Relaxed point defects in MgHgSeS (R3m)

Each is one defect in a periodic cell, named by the atoms that it adds and removes. Nearby atoms may have rearranged, and its site needn't be the most stable one. Unless it was free, the lattice is the bulk crystal's, which may come from another functional.

Ag in place of one Mg atom (AgHg12Mg11S12Se12, charge -1), relaxed in r2SCAN+rVV10:
48
Lattice="-8.3446 2.4089 -6.807 -2.0862 -8.4311 -6.807 -10.4308 1.2044 6.807" pbc="T T T"
Ag -10.486 -6.016 -13.444
Hg -10.394 -3.555 -10.492
Se -12.47 -4.819 -9.373
Se -8.383 -4.85 -9.376
Mg -16.687 -4.823 -6.819
Mg -12.527 -4.823 -6.809
Mg -8.352 -4.815 -6.804
Mg -4.188 -4.806 -6.796
Mg -14.619 -1.207 -6.791
Mg -10.465 -1.218 -6.777
Mg -6.274 -1.217 -6.817
S -14.601 -6.025 -6.191
S -10.435 -6.02 -6.2
S -6.276 -6.015 -6.163
S -16.699 -2.414 -6.175
S -12.551 -2.431 -6.152
S -8.363 -2.416 -6.169
S -10.569 1.14 -6.154
Hg -6.176 1.208 -3.752
Hg -10.42 1.213 -3.661
Hg -14.488 -6.065 -3.624
Hg -10.465 -6.059 -3.641
Hg -6.189 -6.01 -3.602
Hg -16.72 -2.432 -3.603
Hg -12.534 -2.398 -3.576
Hg -8.348 -2.354 -3.6
Hg -4.15 -2.358 -3.572
Hg -14.621 1.209 -3.593
Se -8.322 -7.202 -2.591
Se -14.627 -3.635 -2.569
Se -10.428 -3.63 -2.595
Se -6.265 -3.596 -2.559
Se -16.733 -0.013 -2.592
Se -12.528 0.013 -2.55
Se -8.309 0.053 -2.594
Se -2.075 -3.599 -2.545
Se -4.153 0.046 -2.541
Mg -10.441 -3.62 -0.017
Mg -12.553 -0.004 0.012
Mg -8.361 0.01 -0.028
Mg -4.216 -0.004 0.032
S -12.531 -4.703 0.627
S -10.44 -1.199 0.571
S -6.307 -1.208 0.644
S -16.615 2.357 0.583
S -14.627 -1.201 0.661
Hg -10.45 -1.144 3.117
Se -10.404 1.176 4.276

Ag in place of one Mg atom (AgHg12Mg11S12Se12, charge +1), loosely relaxed in r2SCAN+rVV10:
48
Lattice="-8.3446 2.4089 -6.807 -2.0862 -8.4311 -6.807 -10.4308 1.2044 6.807" pbc="T T T"
Hg -10.254 -3.387 -10.352
Se -8.233 -4.739 -9.365
Se -12.328 -4.75 -9.317
Mg -16.749 -4.769 -7.112
Mg -12.584 -4.828 -6.766
Mg -8.418 -4.776 -6.767
Mg -4.257 -4.745 -6.826
Mg -10.518 -1.201 -6.788
Ag -2.764 -7.974 -6.335
S -6.308 -5.998 -6.258
S -16.709 -2.445 -6.265
S -14.723 -6.026 -6.241
S -12.579 -2.431 -6.193
S -8.417 -2.373 -6.204
S -10.498 -6.02 -6.117
S -10.66 1.104 -6.024
Hg -5.954 -6.028 -3.757
Hg -14.996 -5.881 -3.776
Hg -16.415 -2.677 -3.772
Hg -4.212 -2.574 -3.825
Hg -8.291 -2.541 -3.681
Hg -12.279 -2.332 -3.698
Hg -14.594 1.082 -3.666
Hg -10.288 -6.138 -3.572
Hg -10.41 1.312 -3.536
Se -8.081 -7.292 -2.796
Hg -6.286 1.162 -2.809
Se -16.649 -0.249 -2.742
Se -14.342 -3.721 -2.575
Se -10.385 -3.7 -2.555
Se -6.227 -3.674 -2.588
Se -2.076 -3.392 -2.542
Se -4.083 -0.192 -2.522
Se -8.444 -0.141 -2.531
Se -12.494 -0.022 -2.545
Mg -16.854 0.033 -0.233
S -16.955 2.573 -0.128
Mg -6.285 -3.604 -0.016
Mg -10.427 -3.537 0.024
Mg -12.601 -0.023 -0.002
Mg -8.414 0.01 0.049
Mg -4.229 -0.011 0.095
S -14.763 -1.103 0.516
S -6.337 -1.211 0.584
S -10.494 -1.127 0.692
S -12.562 -4.454 0.754
Hg -10.283 -1.18 3.204
Se -9.864 0.896 4.912

Li in place of one Mg atom (Hg12LiMg11S12Se12, charge +1), relaxed in r2SCAN+rVV10:
48
Lattice="-8.3446 2.4089 -6.807 -2.0862 -8.4311 -6.807 -10.4308 1.2044 6.807" pbc="T T T"
Li -10.721 -5.816 -13.135
Hg -10.372 -3.436 -10.479
Se -8.329 -4.726 -9.355
Se -12.374 -4.791 -9.337
Mg -16.736 -4.75 -7.093
Mg -12.561 -4.824 -6.778
Mg -8.42 -4.771 -6.75
Mg -4.229 -4.773 -6.813
Mg -10.519 -1.161 -6.773
S -6.304 -5.995 -6.257
S -16.736 -2.429 -6.252
S -14.709 -6.014 -6.249
S -12.582 -2.42 -6.213
S -8.42 -2.361 -6.188
S -10.497 -6.021 -6.085
S -10.534 1.185 -6.124
Hg -14.973 -5.818 -3.791
Hg -4.19 -2.545 -3.785
Hg -5.984 -5.98 -3.744
Hg -16.544 -2.656 -3.738
Hg -8.314 -2.486 -3.656
Hg -12.334 -2.34 -3.717
Hg -14.543 1.129 -3.7
Hg -10.466 1.294 -3.65
Hg -10.316 -6.088 -3.525
Se -8.109 -7.261 -2.782
Hg -6.278 1.165 -2.794
Se -16.584 -0.213 -2.712
Se -14.408 -3.66 -2.578
Se -6.241 -3.633 -2.583
Se -10.414 -3.655 -2.541
Se -2.086 -3.479 -2.541
Se -4.066 -0.152 -2.546
Se -8.476 -0.087 -2.522
Se -12.487 -0.023 -2.54
Mg -16.834 0.01 -0.2
S -16.95 2.571 -0.109
Mg -6.305 -3.602 -0.01
Mg -10.486 -3.549 0.046
Mg -12.59 -0.02 0.014
Mg -8.423 0.011 0.064
Mg -4.184 -0.009 0.073
S -14.738 -1.129 0.541
S -6.312 -1.194 0.564
S -12.576 -4.645 0.655
S -10.498 -1.139 0.73
Hg -10.298 -1.268 3.254
Se -9.868 0.871 4.929

Li in place of one Mg atom (Hg24LiMg23S24Se24, charge -1), relaxed in r2SCAN+rVV10:
96
Lattice="12.5169 7.2266 0 12.5169 -7.2266 0 -4.1723 4.8178 -13.6141" pbc="T T T"
Li 8.321 -2.411 -13.506
S 8.34 0.039 -13.057
S -2.055 3.592 -13.069
S 4.164 0.001 -13.008
S 12.515 -0.001 -13.016
S 2.093 3.609 -13.007
S 6.25 3.623 -13.006
S 10.432 3.623 -13.01
S 14.584 3.61 -13.005
S 18.73 3.587 -13.045
S 4.161 7.214 -13.009
S 8.342 7.223 -13.01
S 12.518 7.218 -13.008
Hg 8.374 0.012 -10.57
Hg -2.055 3.625 -10.59
Hg 18.814 3.625 -10.555
Hg 4.225 -0.016 -10.452
Hg 12.498 -0.012 -10.461
Hg 2.086 3.603 -10.451
Hg 6.283 3.615 -10.451
Hg 10.432 3.621 -10.456
Hg 12.533 7.25 -10.452
Hg 4.184 7.252 -10.451
Hg 8.361 7.286 -10.453
Hg 14.633 3.61 -10.447
Se 6.311 -1.21 -9.407
Se 10.414 -1.222 -9.409
Se -0.011 2.427 -9.382
Se 4.186 2.409 -9.396
Se 8.36 2.396 -9.389
Se 12.528 2.409 -9.403
Se 16.73 2.431 -9.39
Se 2.094 6.028 -9.405
Se 6.28 6.035 -9.404
Se 10.439 6.034 -9.399
Se 14.62 6.032 -9.4
Se 8.377 9.687 -9.4
Mg 10.44 -1.209 -6.851
Mg 6.267 -1.202 -6.85
Mg 14.612 -1.208 -6.836
Mg 0.008 2.404 -6.819
Mg 4.177 2.408 -6.825
Mg 8.359 2.415 -6.829
Mg 12.527 2.41 -6.833
Mg 16.698 2.411 -6.831
Mg 20.881 2.409 -6.84
Mg 6.273 6.025 -6.834
Mg 10.442 6.028 -6.828
Mg 14.611 6.028 -6.83
S 8.351 -2.406 -6.218
S 12.526 -2.407 -6.205
S 2.096 1.205 -6.196
S 6.271 1.209 -6.215
S 10.443 1.199 -6.213
S 14.611 1.199 -6.211
S 18.786 1.208 -6.215
S 4.186 4.822 -6.209
S 8.355 4.821 -6.194
S 12.526 4.816 -6.209
S 16.699 4.821 -6.208
S 10.44 8.43 -6.195
Hg 8.37 -2.423 -3.667
Hg 6.273 1.201 -3.657
Hg 10.447 1.216 -3.654
Hg 18.816 1.204 -3.657
Hg 12.52 -2.422 -3.642
Hg 16.694 -2.413 -3.645
Hg 2.024 1.155 -3.623
Hg 14.616 1.214 -3.649
Hg 23.063 1.152 -3.625
Hg 8.373 4.833 -3.626
Hg 16.693 4.819 -3.646
Hg 12.524 4.912 -3.646
Se 10.433 -3.631 -2.593
Se 14.617 -3.625 -2.599
Se 4.185 0.011 -2.602
Se 8.362 -0.007 -2.593
Se 12.53 -0.006 -2.587
Se 16.711 0.006 -2.594
Se 20.892 0.02 -2.586
Se 6.277 3.616 -2.588
Se 10.462 3.614 -2.593
Se 14.598 3.619 -2.602
Se 18.785 3.619 -2.589
Se 12.539 7.216 -2.46
Mg 10.443 -3.614 -0.01
Mg 14.581 -3.616 -0.017
Mg 4.163 -0.016 -0.021
Mg 8.34 -0.003 -0.018
Mg 12.513 0.001 -0.012
Mg 16.685 0 -0.019
Mg 20.863 -0.018 -0.003
Mg 6.253 3.611 -0.012
Mg 10.418 3.625 -0.008
Mg 14.606 3.625 -0.02
Mg 18.773 3.611 -0.013

Bi in place of one Se atom (BiHg12Mg12S12Se11, charge -1), loosely relaxed in r2SCAN+rVV10:
48
Lattice="-8.3446 2.4089 -6.807 -2.0862 -8.4311 -6.807 -10.4308 1.2044 6.807" pbc="T T T"
Hg -10.211 -3.971 -10.831
Se -12.448 -4.831 -9.375
Bi -8.344 -4.756 -8.992
Mg -16.697 -4.805 -6.907
Mg -12.546 -4.815 -6.808
Mg -10.408 -1.237 -6.85
S -16.672 -2.371 -6.349
S -14.647 -5.994 -6.177
S -12.507 -2.401 -6.19
S -10.489 1.182 -6.209
S -6.24 -6.002 -6.078
Mg -8.405 -4.824 -6.11
S -8.321 -2.364 -6.052
S -10.522 -6.05 -6.03
Hg -6.385 1.571 -3.943
Hg -16.888 -2.448 -3.825
Hg -14.791 -5.83 -3.582
Hg -12.431 -2.407 -3.623
Hg -10.467 1.203 -3.621
Hg -14.52 1.33 -3.61
Hg -6.097 -5.91 -3.476
Hg -10.709 -6.162 -3.415
Hg -8.179 -2.279 -3.443
Hg -3.716 -2.187 -3.309
Se -8.352 -7.087 -2.657
Se -10.342 -3.647 -2.675
Se -2.026 -3.943 -2.617
Se -6.068 -3.486 -2.576
Se -14.614 -3.443 -2.613
Se -16.535 -0.014 -2.586
Se -8.334 0.111 -2.552
Se -4.402 0.161 -2.625
Se -12.526 -0.006 -2.542
Mg -10.443 -3.594 -0.12
Mg -6.223 -3.57 -0.027
Mg -14.666 -3.508 -0.03
Mg -16.636 -0.069 -0.003
Mg -12.535 0.007 0.042
Mg -8.373 0.01 0.011
Mg -4.201 0.049 -0.047
S -12.585 -4.824 0.335
S -16.73 2.386 0.39
S -10.442 -1.231 0.632
S -6.263 -1.167 0.627
S -14.569 -1.176 0.768
Hg -10.366 -1.445 3.223
Se -10.735 1.038 4.132
Mg -10.516 1.154 6.67

Bi in place of one Se atom (BiHg12Mg12S12Se11, charge +1), loosely relaxed in r2SCAN+rVV10:
48
Lattice="-8.3446 2.4089 -6.807 -2.0862 -8.4311 -6.807 -10.4308 1.2044 6.807" pbc="T T T"
Hg -8.122 -6.732 -10.217
Se -11.958 -4.96 -9.385
Bi -9.085 -4.375 -9.011
Mg -16.659 -4.939 -6.883
Mg -12.441 -4.916 -6.759
Mg -10.451 -1.276 -6.785
Mg -8.319 2.308 -6.761
S -16.758 -2.47 -6.445
S -14.548 -6.051 -6.153
S -12.538 -2.486 -6.243
S -8.331 -2.471 -6.16
S -6.187 -6.108 -6.087
Mg -8.336 -4.956 -6.065
S -10.413 1.126 -6.137
S -10.438 -6.15 -5.949
Hg -2.104 -5.177 -4.235
Hg -17.38 -2.676 -4.024
Hg -4.403 -2.136 -3.761
Hg -12.801 -2.399 -3.691
Hg -14.398 -5.918 -3.556
Hg -8.354 -2.324 -3.551
Hg -14.726 1.018 -3.639
Hg -10.318 0.968 -3.574
Hg -5.764 -6.085 -3.504
Hg -10.14 -6.046 -3.289
Se -15.01 -3.481 -2.78
Se -10.564 -3.518 -2.771
Se -8.021 -7.397 -2.653
Se -6.252 -3.673 -2.646
Se -2.246 -3.285 -2.568
Se -16.759 -0.303 -2.629
Se -12.506 -0.017 -2.568
Se -8.104 0.042 -2.553
Se -4.109 0.121 -2.563
Mg -14.746 -3.567 -0.224
Mg -10.441 -3.565 -0.228
Mg -6.259 -3.676 -0.06
Mg -8.328 -0.061 0.032
Mg -4.161 -0.09 0.018
Mg -16.703 0.019 -0.031
Mg -12.479 -0.011 0.027
S -12.603 -4.778 0.294
S -14.616 -1.203 0.548
S -10.423 -1.252 0.649
S -6.251 -1.3 0.618
S -16.651 2.388 0.704
Hg -10.312 -1.184 3.244
Se -10.318 1.208 4.28

Bi in place of one Se atom (BiHg12Mg12S12Se11, charge +3), loosely relaxed in r2SCAN+rVV10:
48
Lattice="-8.3446 2.4089 -6.807 -2.0862 -8.4311 -6.807 -10.4308 1.2044 6.807" pbc="T T T"
Bi -8.061 -6.483 -10.26
Hg -9.615 -3.797 -10.282
Se -12.081 -4.8 -9.454
Mg -12.455 -4.728 -6.869
Mg -16.617 -4.647 -6.89
Mg -10.473 -1.092 -6.862
S -6.235 -5.983 -6.265
S -14.56 -5.904 -6.267
Mg -8.277 -4.677 -6.252
S -16.754 -2.295 -6.174
S -12.54 -2.326 -6.248
S -8.314 -2.228 -6.191
S -10.381 1.296 -6.228
S -10.374 -5.831 -6.056
Hg -14.314 -5.756 -3.764
Hg -4.107 -2.874 -3.799
Hg -12.953 -2.364 -3.768
Hg -8.82 -2.407 -3.768
Hg -10.778 1.348 -3.766
Hg -5.879 -6.346 -3.745
Hg -17.271 -2.238 -3.607
Hg -14.718 1.189 -3.548
Hg -10.315 -5.847 -3.413
Se -8.194 -7.177 -2.674
Se -6.482 -3.828 -2.655
Se -15.06 -3.504 -2.661
Se -3.993 -0.149 -2.716
Se -2.041 -3.744 -2.613
Se -12.569 -0.019 -2.573
Se -8.26 0.557 -2.575
Se -10.75 -3.395 -2.523
Se -16.836 0.12 -2.505
Hg -6.4 -1.256 -2.383
Mg -14.57 -3.541 -0.088
Mg -4.117 0.03 -0.103
Mg -12.52 -6.994 0.044
Mg -6.314 -3.595 0.003
Mg -12.484 0.096 0.032
Mg -10.47 -3.465 0.058
Mg -16.624 0.177 0.075
Mg -8.296 0.213 0.137
S -14.6 -1.132 0.565
S -6.236 -1.141 0.593
S -10.372 -1.038 0.614
S -12.527 -4.65 0.682
S -16.639 2.635 0.801
Hg -10.562 -1.036 3.144
Se -10.404 1.324 4.263

Bi in place of one Se atom (BiHg12Mg12S12Se11, atomic moments summing to 0.7 μB), loosely relaxed in r2SCAN+rVV10:
48
Lattice="-8.3446 2.4089 -6.807 -2.0862 -8.4311 -6.807 -10.4308 1.2044 6.807" pbc="T T T"
Hg -10.19 -3.501 -10.666
Se -12.315 -4.795 -9.367
Bi -8.439 -4.844 -9.015
Mg -16.663 -4.872 -6.91
Mg -12.5 -4.819 -6.788
Mg -10.446 -1.193 -6.814
S -16.707 -2.409 -6.46
S -14.591 -6.012 -6.167
S -12.539 -2.398 -6.219
S -6.23 -6.044 -6.087
Mg -8.353 -4.808 -6.091
S -8.358 -2.352 -6.081
S -10.444 1.203 -6.147
S -10.466 -6.034 -6.01
Hg -17.047 -2.594 -4.007
Hg -6.01 1.379 -3.807
Hg -12.678 -2.403 -3.671
Hg -4.166 -2.405 -3.714
Hg -14.594 -5.963 -3.571
Hg -14.654 1.074 -3.65
Hg -10.412 1.212 -3.575
Hg -6.084 -6.089 -3.486
Hg -8.343 -2.204 -3.482
Hg -10.413 -6.018 -3.383
Se -8.279 -7.328 -2.658
Se -6.278 -3.608 -2.658
Se -14.819 -3.519 -2.671
Se -10.501 -3.507 -2.675
Se -16.705 -0.214 -2.658
Se -2.134 -3.587 -2.587
Se -4.152 -0.056 -2.578
Se -12.505 -0.008 -2.57
Se -8.218 0.18 -2.549
Mg -14.672 -3.586 -0.091
Mg -10.471 -3.554 -0.121
Mg -6.236 -3.589 -0.097
Mg -16.706 -0.048 -0.075
Mg -12.493 0.018 0.012
Mg -8.341 0.026 0.03
Mg -4.178 -0.006 0.001
Mg -0.028 -0.017 -0.003
S -12.564 -4.782 0.448
S -16.681 2.37 0.485
S -14.601 -1.194 0.558
S -10.419 -1.195 0.637
S -6.264 -1.217 0.603
Hg -10.388 -1.245 3.231
Se -10.469 1.172 4.242

Bi in place of one Se atom (BiHg12Mg12S12Se11, charge +2, atomic moments summing to 0.7 μB), loosely relaxed in r2SCAN+rVV10:
48
Lattice="-8.3446 2.4089 -6.807 -2.0862 -8.4311 -6.807 -10.4308 1.2044 6.807" pbc="T T T"
Hg -9.548 -3.797 -10.328
Se -11.999 -4.905 -9.391
Bi -7.438 -5.411 -9.009
Mg -16.67 -4.88 -6.889
Mg -10.457 -1.256 -6.888
Mg -6.28 -1.339 -6.861
Mg -2.141 -8.408 -6.786
Mg -12.443 -4.893 -6.827
Mg -4.162 -4.865 -6.72
S -16.788 -2.409 -6.461
S -12.61 -2.447 -6.32
S -14.579 -6.006 -6.182
S -10.448 1.135 -6.21
S -10.366 -6.046 -6.072
S -8.382 -2.435 -6.135
S -6.171 -6.116 -5.952
Mg -8.264 -4.852 -5.892
Hg -17.12 -1.875 -4.095
Hg -12.567 -2.179 -3.865
Hg -6.266 0.669 -3.943
Hg -4.117 -2.515 -3.655
Hg -10.591 1.226 -3.686
Hg -14.696 1.282 -3.678
Hg -14.556 -5.805 -3.628
Hg -8.537 -2.258 -3.519
Hg -10.322 -6.058 -3.443
Hg -5.726 -6.016 -3.284
Se -10.682 -3.549 -2.677
Se -6.367 -3.548 -2.708
Se -8.125 -7.188 -2.641
Se -2.096 -3.799 -2.642
Se -15.185 -3.434 -2.558
Se -4.11 -0.051 -2.567
Se -12.631 0.026 -2.552
Se -16.818 0.151 -2.61
Se -8.372 0.157 -2.534
Mg -10.581 -3.568 -0.112
Mg -6.319 -3.6 -0.146
Mg -4.186 -0.054 0.054
Mg -12.521 0.003 0.052
Mg -8.333 0 0.077
S -16.705 2.334 0.454
S -14.602 -1.228 0.602
S -10.438 -1.191 0.618
S -6.277 -1.247 0.601
S -12.511 -4.839 0.701
Hg -10.676 -1.038 3.17
Se -10.479 1.318 4.246

Na in place of one Mg atom (Hg12Mg11NaS12Se12, charge +1), relaxed in r2SCAN+rVV10:
48
Lattice="-8.3446 2.4089 -6.807 -2.0862 -8.4311 -6.807 -10.4308 1.2044 6.807" pbc="T T T"
Na -10.423 -5.935 -12.226
Hg -10.272 -3.151 -10.449
Se -12.246 -4.808 -9.415
Se -8.352 -4.744 -9.433
Mg -16.659 -4.745 -7.16
Mg -12.523 -4.843 -6.849
Mg -8.413 -4.78 -6.805
Mg -10.539 -1.163 -6.77
S -14.673 -6.017 -6.279
S -6.288 -5.997 -6.307
S -16.724 -2.427 -6.305
S -12.592 -2.445 -6.263
S -8.428 -2.372 -6.231
S -10.47 -6.004 -6.076
S -10.588 1.146 -6.07
Hg -5.892 -6.082 -3.809
Hg -15.023 -5.891 -3.828
Hg -16.523 -2.713 -3.805
Hg -4.329 -2.612 -3.819
Hg -12.361 -2.415 -3.777
Hg -8.318 -2.447 -3.7
Hg -14.741 1.067 -3.681
Hg -10.715 1.228 -3.577
Hg -10.256 -6.063 -3.479
Se -8.061 -7.32 -2.853
Se -16.775 -0.265 -2.783
Hg -6.264 1.132 -2.802
Se -14.424 -3.726 -2.617
Se -6.317 -3.734 -2.622
Se -4.09 -0.207 -2.551
Se -8.515 -0.048 -2.574
Se -10.414 -3.614 -2.55
Se -2.113 -3.271 -2.527
Se -12.651 -0.118 -2.53
Mg -16.827 -0.04 -0.264
S -16.801 2.499 -0.136
Mg -14.634 -3.575 -0.04
Mg -6.295 -3.588 -0.049
Mg -10.45 -3.474 0.048
Mg -12.585 -0.025 0.02
Mg -8.399 0.046 0.023
Mg -4.189 -0.026 0.079
S -14.742 -1.138 0.516
S -6.326 -1.198 0.554
S -12.526 -4.53 0.683
S -10.47 -1.068 0.749
Hg -10.301 -0.952 3.282
Se -9.834 0.975 5.09

Na in place of one Mg atom (Hg24Mg23NaS24Se24, charge -1), relaxed in r2SCAN+rVV10:
96
Lattice="12.5169 7.2266 0 12.5169 -7.2266 0 -4.1723 4.8178 -13.6141" pbc="T T T"
Na 8.358 -2.389 -13.288
S 4.189 0.008 -13.012
S 12.507 0.003 -13.012
S 8.348 0.275 -12.999
S -1.862 3.491 -12.997
S 18.569 3.5 -13.008
S 2.135 3.602 -13.001
S 14.569 3.598 -13.003
S 6.255 3.672 -12.999
S 10.445 3.672 -13.007
S 4.14 7.212 -13
S 8.354 7.247 -13.017
S 12.566 7.203 -13.004
Hg 4.246 -0.023 -10.459
Hg 12.482 -0.031 -10.456
Hg 8.364 0.057 -10.522
Hg -2.029 3.607 -10.518
Hg 10.438 3.625 -10.452
Hg 14.634 3.6 -10.45
Hg 18.757 3.601 -10.538
Hg 8.367 7.302 -10.466
Hg 2.102 3.592 -10.443
Hg 6.309 3.626 -10.443
Hg 4.177 7.25 -10.444
Hg 12.55 7.251 -10.446
Se 6.322 -1.222 -9.403
Se 10.399 -1.222 -9.392
Se 0.028 2.41 -9.351
Se 4.208 2.402 -9.4
Se 12.524 2.401 -9.402
Se 2.084 6.02 -9.398
Se 10.44 6.049 -9.406
Se 14.64 6.026 -9.406
Se 6.285 6.052 -9.399
Se 8.361 9.701 -9.403
Se 8.37 2.433 -9.343
Se 16.7 2.415 -9.349
Mg 6.259 -1.194 -6.828
Mg 10.449 -1.209 -6.816
Mg 14.61 -1.21 -6.831
Mg 0.024 2.414 -6.797
Mg 4.193 2.42 -6.834
Mg 8.366 2.441 -6.781
Mg 12.529 2.41 -6.833
Mg 16.679 2.423 -6.784
Mg 20.863 2.423 -6.829
Mg 6.282 6.033 -6.831
Mg 10.44 6.029 -6.843
Mg 14.626 6.027 -6.843
S 8.348 -2.397 -6.198
S 12.53 -2.411 -6.167
S 2.111 1.206 -6.205
S 6.277 1.216 -6.202
S 10.447 1.202 -6.199
S 14.602 1.196 -6.189
S 18.78 1.22 -6.2
S 4.191 4.827 -6.216
S 8.364 4.846 -6.158
S 12.534 4.829 -6.228
S 16.697 4.834 -6.167
S 10.438 8.443 -6.22
Hg 16.705 -2.412 -3.66
Hg 2.016 1.15 -3.658
Hg 18.807 1.243 -3.651
Hg 23.061 1.167 -3.682
Hg 12.547 4.95 -3.679
Hg 12.537 -2.455 -3.59
Hg 8.342 -2.404 -3.649
Hg 6.285 1.224 -3.648
Hg 10.47 1.204 -3.645
Hg 14.617 1.187 -3.629
Hg 8.401 4.859 -3.576
Hg 16.649 4.867 -3.588
Se 10.413 -3.634 -2.596
Se 14.647 -3.64 -2.594
Se 8.365 0.011 -2.592
Se 12.532 -0.021 -2.572
Se 16.723 0.002 -2.6
Se 4.181 0.057 -2.585
Se 20.899 0.061 -2.586
Se 6.285 3.635 -2.588
Se 10.498 3.619 -2.6
Se 14.572 3.609 -2.597
Se 18.763 3.643 -2.581
Se 12.529 7.241 -2.488
Mg 6.278 -3.613 -0.01
Mg 10.412 -3.539 -0.023
Mg 14.627 -3.542 -0.023
Mg 4.235 -0.007 -0.014
Mg 8.345 0.014 -0.017
Mg 12.519 0.024 -0.004
Mg 16.702 0.005 -0.026
Mg 20.809 0 -0.012
Mg 6.248 3.611 -0.015
Mg 10.399 3.577 -0.028
Mg 14.657 3.572 -0.024

N in place of one Se atom (Hg12Mg12NS12Se11, charge +1), relaxed in r2SCAN+rVV10:
48
Lattice="-8.3446 2.4089 -6.807 -2.0862 -8.4311 -6.807 -10.4308 1.2044 6.807" pbc="T T T"
Mg -10.441 -6.017 -13.512
Hg -9.875 -3.237 -10.614
Hg -8.616 -6.715 -10.114
Se -16.504 -4.97 -9.318
Se -11.555 -5.022 -9.163
N -9.581 -4.921 -9.142
Mg -8.714 -4.831 -7.241
Mg -14.566 -1.307 -6.889
Mg -4.234 -4.748 -6.806
Mg -10.464 -1.168 -6.794
Mg -16.681 -4.87 -6.704
Mg -12.364 -4.936 -6.655
Mg -6.314 -1.111 -6.738
S -6.412 -5.967 -6.479
S -8.383 -2.467 -6.364
S -14.546 -6.021 -6.16
S -12.495 -2.478 -6.179
S -16.709 -2.421 -6.202
S -10.464 1.235 -6.115
S -10.36 -6.187 -5.976
Hg -6.68 -5.902 -4.042
Hg -8.226 -2.58 -3.848
Hg -16.346 -2.19 -3.744
Hg -4.238 -2.207 -3.691
Hg -14.65 1.097 -3.732
Hg -14.622 -6.105 -3.599
Hg -12.445 -2.363 -3.62
Hg -10.273 1.119 -3.517
Hg -10.297 -6.095 -3.402
Se -6.141 -3.774 -2.663
Se -14.584 -3.638 -2.58
Se -10.362 -3.6 -2.623
Se -2.163 -3.457 -2.576
Se -8.241 -0.265 -2.586
Se -16.799 0.043 -2.551
Se -12.506 0.061 -2.595
Se -4.377 0.192 -2.648
Mg -10.43 -3.573 -0.073
Mg -4.191 -0.024 -0.073
Mg -8.344 -0.076 -0.026
Mg -12.526 0.022 -0.018
S -12.519 -4.746 0.59
S -6.243 -1.307 0.561
S -10.46 -1.203 0.614
S -14.645 -1.138 0.579
S -16.709 2.483 0.819
Hg -10.489 -1.07 3.127
Se -10.427 1.245 4.332

N in place of one Se atom (Hg12Mg12NS12Se11, charge +3), loosely relaxed in r2SCAN+rVV10:
48
Lattice="-8.3446 2.4089 -6.807 -2.0862 -8.4311 -6.807 -10.4308 1.2044 6.807" pbc="T T T"
Hg -8.63 -6.532 -10.58
Se -11.175 -5.001 -9.121
N -9.414 -5.341 -8.957
Mg -8.585 -4.973 -7.065
Mg -14.575 -1.297 -6.874
Mg -8.378 2.359 -6.795
Mg -16.604 -4.822 -6.745
Mg -10.417 -1.272 -6.703
Mg -6.309 -1.233 -6.727
Mg -12.342 -4.885 -6.518
S -6.352 -6.037 -6.423
S -14.519 -6.015 -6.195
S -8.357 -2.558 -6.247
S -12.502 -2.461 -6.155
S -16.702 -2.415 -6.184
S -10.441 1.183 -6.146
S -10.392 -6.199 -5.899
Hg -6.714 -5.899 -4.01
Hg -2.304 -5.268 -4
Hg -14.77 -6.134 -3.665
Hg -8.18 -2.527 -3.671
Hg -16.288 -2.172 -3.732
Hg -4.287 -2.079 -3.721
Hg -14.659 1.122 -3.733
Hg -12.453 -2.29 -3.602
Hg -10.251 0.982 -3.633
Hg -10.374 -6.057 -3.331
Se -6.067 -3.784 -2.655
Se -14.549 -3.683 -2.639
Se -10.375 -3.556 -2.591
Se -8.121 -0.111 -2.581
Se -12.486 0.131 -2.589
Se -4.49 0.244 -2.622
Se -8.229 -7.343 -2.526
Se -2.163 -3.326 -2.49
Se -16.786 0.036 -2.525
Mg -14.695 -3.558 -0.098
Mg -4.194 -0.076 -0.067
Mg -10.416 -3.598 -0.029
Mg -8.333 -0.068 0.037
Mg -12.511 0.025 -0.015
S -12.567 -4.807 0.526
S -6.251 -1.311 0.572
S -14.605 -1.181 0.58
S -10.457 -1.222 0.594
S -16.674 2.461 0.682
Hg -10.383 -1.082 3.081
Se -10.536 1.24 4.265

N in place of one Se atom (Hg12Mg12NS12Se11, charge +2, atomic moments summing to 0.7 μB), loosely relaxed in r2SCAN+rVV10:
48
Lattice="-8.3446 2.4089 -6.807 -2.0862 -8.4311 -6.807 -10.4308 1.2044 6.807" pbc="T T T"
Hg -8.604 -6.616 -10.476
Se -11.246 -5.049 -9.124
N -9.431 -5.276 -8.947
Mg -8.604 -4.931 -7.069
Mg -14.579 -1.289 -6.892
Mg -8.392 2.364 -6.765
Mg -16.62 -4.834 -6.738
Mg -10.447 -1.252 -6.734
Mg -6.314 -1.197 -6.733
Mg -12.328 -4.875 -6.578
S -6.373 -6.013 -6.415
S -8.371 -2.524 -6.278
S -14.509 -5.997 -6.191
S -16.723 -2.41 -6.216
S -12.516 -2.455 -6.143
S -10.466 1.189 -6.142
S -10.388 -6.203 -5.915
Hg -6.719 -5.909 -3.987
Hg -2.354 -5.32 -3.957
Hg -16.307 -2.197 -3.774
Hg -8.202 -2.557 -3.715
Hg -4.309 -2.05 -3.694
Hg -14.694 1.1 -3.747
Hg -14.635 -6.117 -3.644
Hg -12.437 -2.293 -3.573
Hg -10.242 0.949 -3.616
Hg -10.365 -6.074 -3.343
Se -6.073 -3.783 -2.66
Se -14.56 -3.644 -2.621
Se -10.378 -3.579 -2.595
Se -8.149 -0.168 -2.59
Se -12.511 0.142 -2.587
Se -4.387 0.29 -2.63
Se -8.217 -7.377 -2.517
Se -2.182 -3.324 -2.503
Se -16.801 0.006 -2.536
Mg -14.712 -3.533 -0.082
Mg -4.202 -0.052 -0.076
Mg -10.459 -3.593 -0.049
Mg -8.359 -0.07 -0.009
Mg -12.523 0.041 -0.014
S -12.599 -4.799 0.532
S -6.263 -1.3 0.556
S -14.621 -1.155 0.593
S -10.477 -1.221 0.595
S -16.687 2.471 0.715
Hg -10.432 -1.117 3.089
Se -10.472 1.201 4.301
